Relaxed surfaces of CsS24Sc16Hf12B6 (P-6m2)

Miller indices refer to the conventional cell with roughly a = 3.5 Å, c = 92.9 Å. A slab's termination, or an adsorbate's site, needn't be the most stable one. Unless it was free, the lattice is the bulk crystal's, which may come from another functional.

A (0001) slab (12 B, 2 Cs, 24 Hf, 48 S and 32 Sc atoms), relaxed in r2SCAN+rVV10:
118
Lattice="3.5251 0 0 0 6.1056 0 0 0 109.1358" pbc="T T F"
Cs 0 6.054 8.329
S 0 2.063 10.769
S 1.763 5.069 10.811
Sc 1.763 1.036 12.22
Sc 0 4.06 12.266
S 0 0.008 13.83
S 1.763 3.051 13.846
Sc 0 2.037 15.373
Sc 1.763 5.093 15.371
S 1.763 1.018 17.02
S 0 4.074 17.017
Sc 0 2.036 18.699
Sc 1.763 5.087 18.699
S 0 0.001 20.181
S 1.763 3.054 20.181
Sc 1.763 1.02 21.667
Sc 0 4.072 21.667
S 0 2.036 23.343
S 1.763 5.089 23.342
Sc 1.763 1.019 25.016
Sc 0 4.071 25.016
S 0 0 26.5
S 1.763 3.053 26.5
Sc 0 2.035 27.983
Sc 1.763 5.088 27.984
S 1.763 1.017 29.657
S 0 4.07 29.657
Sc 0 2.034 31.333
Sc 1.763 5.087 31.333
S 0 0 32.82
S 1.763 3.053 32.82
Sc 1.763 1.018 34.303
Sc 0 4.071 34.303
S 0 2.035 35.965
S 1.763 5.088 35.965
Hf 1.763 1.019 37.723
Hf 0 4.072 37.723
B 0 0.001 38.961
B 1.763 3.053 38.961
Hf 0 2.035 40.201
Hf 1.763 5.087 40.201
S 1.763 1.018 41.955
S 0 4.071 41.955
Hf 0 2.035 43.705
Hf 1.763 5.087 43.705
B 0 0.001 44.953
B 1.763 3.053 44.953
Hf 1.763 1.019 46.183
Hf 0 4.072 46.183
S 0 2.035 47.968
S 1.763 5.088 47.968
Hf 1.763 1.017 49.612
Hf 0 4.07 49.612
S 0 2.035 51.253
S 1.763 5.088 51.253
Hf 1.763 1.019 53.017
Hf 0 4.072 53.017
B 0 2.042 54.568
B 1.763 3.046 54.568
B 1.763 5.095 54.568
B 0 6.099 54.568
Hf 1.763 1.019 56.119
Hf 0 4.072 56.119
S 0 2.035 57.883
S 1.763 5.088 57.883
Hf 1.763 1.017 59.524
Hf 0 4.07 59.524
S 0 2.035 61.167
S 1.763 5.088 61.167
Hf 1.763 1.019 62.953
Hf 0 4.072 62.953
B 0 0.001 64.183
B 1.763 3.053 64.183
Hf 0 2.035 65.431
Hf 1.763 5.087 65.431
S 1.763 1.018 67.181
S 0 4.071 67.181
Hf 0 2.035 68.935
Hf 1.763 5.087 68.935
B 0 0.001 70.175
B 1.763 3.053 70.175
Hf 1.763 1.019 71.413
Hf 0 4.072 71.413
S 0 2.035 73.171
S 1.763 5.088 73.171
Sc 1.763 1.018 74.833
Sc 0 4.071 74.833
S 0 0 76.316
S 1.763 3.053 76.316
Sc 0 2.034 77.803
Sc 1.763 5.087 77.803
S 1.763 1.017 79.479
S 0 4.07 79.479
Sc 0 2.035 81.152
Sc 1.763 5.088 81.152
S 0 0 82.636
S 1.763 3.053 82.636
Sc 1.763 1.019 84.119
Sc 0 4.072 84.12
S 0 2.036 85.794
S 1.763 5.089 85.793
Sc 1.763 1.019 87.469
Sc 0 4.072 87.469
S 0 0.001 88.954
S 1.763 3.054 88.955
Sc 0 2.034 90.437
Sc 1.763 5.089 90.436
S 1.763 1.021 92.118
S 0 4.071 92.116
Sc 0 2.04 93.764
Sc 1.763 5.09 93.762
S 1.763 3.061 95.305
S 0 6.104 95.29
Sc 1.763 1.007 96.87
Sc 0 4.089 96.916
S 0 2.017 98.325
S 1.763 5.116 98.367
Cs 1.763 3.002 100.807
